Relaxed structures: Fd-3m LuRh2(111) on Fd-3m YRh2(111)

1 cell of LuRh2(111) on 1 of YRh2(111), with [01-1] along [10-1]; the film is strained by +1.2% and +1.2% in the plane and −0.8% along its normal. The learned potential PET-MAD placed the film on the substrate, for up to three pairs of terminations. DFT then relaxed up to 6 Å on each side of the interface, with the rest of the substrate held and the rest of the film rigid, and the same atoms of each slab alone.

The interface (6 Lu, 24 Rh and 6 Y atoms), relaxed in r2SCAN+rVV10:
36
Lattice="5.2905 0 0 -2.6452 4.5817 0 0 0 38.4" pbc="T T F"
Y 0.018 3.054 6.806
Rh 1.309 0.745 8.193
Rh 3.999 0.751 8.201
Rh 2.653 3.078 8.195
Y 0.001 3.056 9.932
Rh 2.645 1.528 10.274
Y -0.001 0 10.882
Rh 2.645 0 12.502
Rh -1.323 2.291 12.502
Rh 1.323 2.291 12.502
Y 5.286 0.005 14.12
Rh -0.007 3.06 14.66
Y 2.644 1.531 15.197
Rh 0.001 1.537 16.823
Rh -1.323 3.823 16.819
Rh 1.318 3.824 16.821
Y 2.644 1.534 18.43
Rh -0.002 0.005 18.951
Lu 0.001 3.06 19.481
Rh 1.317 0.769 21.088
Rh 3.975 0.768 21.089
Rh 2.647 3.07 21.093
Lu 0.001 3.061 22.676
Rh 2.649 1.531 23.181
Lu 0.005 0.004 23.714
Rh 2.642 0.011 25.286
Rh -1.324 2.3 25.281
Rh 1.321 2.304 25.282
Lu 0.004 0.008 26.928
Rh 0 3.064 27.398
Lu 2.649 1.535 27.909
Rh 0 1.53 29.508
Rh -1.321 3.831 29.516
Rh 1.329 3.824 29.511
Lu 2.654 1.531 31.053
Rh 0.003 0.013 31.576

The slab of Fd-3m YRh2(111) alone (12 Rh and 6 Y atoms), relaxed in r2SCAN+rVV10:
18
Lattice="5.2905 0 0 -2.6452 4.5817 0 0 0 25.6" pbc="T T F"
Y 0.018 3.054 6.758
Rh 1.309 0.745 8.145
Rh 2.653 3.078 8.148
Rh 3.999 0.751 8.154
Y 0.001 3.056 9.884
Rh 2.645 1.528 10.227
Y -0.001 0 10.835
Rh 2.645 0 12.454
Rh -1.323 2.291 12.454
Rh 1.323 2.291 12.454
Y 5.289 0.001 14.104
Rh -0.005 3.057 14.609
Y 2.645 1.527 15.161
Rh -1.323 3.817 16.744
Rh 0.005 1.531 16.755
Rh 1.321 3.812 16.756
Y 2.645 1.527 18.425
Rh 5.286 0.003 18.838

The strained slab of Fd-3m LuRh2(111) alone (6 Lu and 12 Rh atoms), relaxed in r2SCAN+rVV10:
18
Lattice="5.2905 0 0 -2.6452 4.5817 0 0 0 25.6" pbc="T T F"
Lu 0.021 3.05 6.922
Rh 3.918 0.636 8.242
Rh 2.793 3.08 8.248
Rh 1.233 0.879 8.25
Lu -0.005 3.069 9.936
Rh 2.646 1.533 10.301
Lu 0.001 0.009 10.843
Rh 2.647 0.012 12.428
Rh -1.32 2.301 12.423
Rh 1.325 2.305 12.424
Lu 0.008 0.009 14.07
Rh 0.005 3.064 14.54
Lu 2.653 1.536 15.051
Rh 0.004 1.531 16.65
Rh -1.317 3.832 16.658
Rh 1.333 3.824 16.653
Lu 2.658 1.532 18.195
Rh 0.007 0.014 18.718

The interface (6 Lu, 24 Rh and 6 Y atoms), relaxed in r2SCAN+rVV10:
36
Lattice="5.2905 0 0 -2.6452 4.5817 0 0 0 38.4" pbc="T T F"
Rh 1.311 0.756 7.342
Rh 3.977 0.752 7.337
Rh 2.642 3.064 7.341
Y -0.003 3.051 8.509
Rh 2.647 1.525 9.416
Y 2.644 4.578 9.861
Rh -1.303 2.3 11.504
Rh 1.306 2.297 11.507
Rh 0.001 4.558 11.504
Y 0 0 13.141
Rh 0.007 3.051 13.693
Y 2.651 1.524 14.18
Rh 0 1.524 15.837
Rh -1.318 3.82 15.837
Rh 1.33 3.817 15.838
Y 2.648 1.528 17.432
Rh -2.636 4.58 18.003
Y 0.009 3.052 18.523
Rh 1.324 0.764 20.161
Rh 3.974 0.762 20.156
Rh 2.652 3.058 20.161
Lu 0.005 3.056 21.736
Rh 2.65 1.53 22.261
Lu 0.007 0.001 22.757
Rh -1.312 2.3 24.357
Rh 1.321 2.298 24.359
Rh 0.008 4.58 24.36
Lu 0.004 0.008 25.941
Rh 0.002 3.061 26.485
Lu 2.649 1.534 26.879
Rh 0.007 1.514 28.595
Rh -1.332 3.831 28.596
Rh 1.342 3.831 28.592
Lu 2.655 1.53 29.964
Rh -2.64 4.58 30.769
Lu 0.006 3.054 31.032

The slab of Fd-3m YRh2(111) alone (12 Rh and 6 Y atoms), relaxed in r2SCAN+rVV10:
18
Lattice="5.2905 0 0 -2.6452 4.5817 0 0 0 25.6" pbc="T T F"
Rh 1.311 0.756 7.267
Rh 3.977 0.752 7.262
Rh 2.642 3.064 7.265
Y -0.003 3.051 8.434
Rh 2.647 1.525 9.341
Y 2.644 4.578 9.785
Rh -1.303 2.3 11.428
Rh 1.306 2.297 11.432
Rh 0.001 4.558 11.429
Y 0 0 13.066
Rh 0 3.055 13.635
Y 2.652 1.524 14.034
Rh 0.01 1.517 15.774
Rh -1.318 3.819 15.778
Rh 1.34 3.819 15.77
Y 2.65 1.528 17.204
Rh -2.643 4.58 17.956
Y 0.013 3.051 18.427

The strained slab of Fd-3m LuRh2(111) alone (6 Lu and 12 Rh atoms), relaxed in r2SCAN+rVV10:
18
Lattice="5.2905 0 0 -2.6452 4.5817 0 0 0 24" pbc="T T F"
Rh 1.319 0.765 6.618
Rh 3.982 0.768 6.623
Rh 2.653 3.078 6.621
Lu 0.009 3.061 7.746
Rh 2.656 1.532 8.67
Lu 0.002 0.01 9.035
Rh -1.294 2.316 10.71
Rh 1.313 2.31 10.712
Rh 0.005 4.564 10.712
Lu 0.007 0.01 12.296
Rh 0.005 3.063 12.84
Lu 2.652 1.536 13.233
Rh 0.01 1.515 14.949
Rh 1.345 3.833 14.947
Rh -1.329 3.833 14.951
Lu 2.659 1.531 16.319
Rh 0.008 0 17.123
Lu 0.009 3.055 17.387

The interface (6 Lu, 24 Rh and 6 Y atoms), relaxed in r2SCAN+rVV10:
36
Lattice="5.2905 0 0 -2.6452 4.5817 0 0 0 38.4" pbc="T T F"
Y 0.018 3.054 6.973
Rh 1.309 0.745 8.36
Rh 3.999 0.751 8.369
Rh 2.653 3.078 8.363
Y 0.001 3.056 10.099
Rh 2.645 1.528 10.442
Y -0.001 0 11.05
Rh 2.645 0 12.669
Rh -1.323 2.291 12.669
Rh 1.323 2.291 12.669
Y 0 0 14.311
Rh 0.003 3.053 14.83
Y 2.645 1.527 15.328
Rh -0.005 1.535 16.991
Rh -1.313 3.811 16.995
Rh 1.311 3.816 16.994
Y 2.646 1.527 18.43
Rh -2.635 4.576 19.164
Lu 0.005 3.058 20.135
Rh 2.652 1.54 20.957
Lu -0.001 0.01 21.71
Rh 2.653 0.002 23.081
Rh -1.31 2.302 23.089
Rh 1.319 2.306 23.078
Lu 0.01 0.013 24.786
Rh 0.008 3.067 25.18
Lu 2.658 1.539 25.72
Rh 0.008 1.556 27.318
Rh -1.3 3.829 27.312
Rh 1.324 3.823 27.311
Lu 2.658 1.538 28.961
Rh 0.011 0.011 29.376
Lu 0.013 3.062 30.244
Rh 1.352 0.784 31.402
Rh 3.96 0.786 31.399
Rh 2.656 3.046 31.401

The strained slab of Fd-3m LuRh2(111) alone (6 Lu and 12 Rh atoms), relaxed in r2SCAN+rVV10:
18
Lattice="5.2905 0 0 -2.6452 4.5817 0 0 0 24" pbc="T T F"
Lu 0.012 3.069 6.601
Rh 2.661 1.539 6.879
Lu 0.023 0.009 7.696
Rh 2.662 0.026 9.054
Rh -1.315 2.299 9.051
Rh 1.349 2.3 9.053
Lu 0.014 0.017 10.799
Rh 0.017 3.067 11.155
Lu 2.664 1.542 11.707
Rh 0.013 1.559 13.305
Rh -1.294 3.832 13.299
Rh 1.329 3.826 13.298
Lu 2.664 1.54 14.949
Rh 0.017 0.013 15.363
Lu 0.019 3.065 16.231
Rh 1.357 0.787 17.389
Rh 3.965 0.789 17.386
Rh 2.662 3.049 17.388
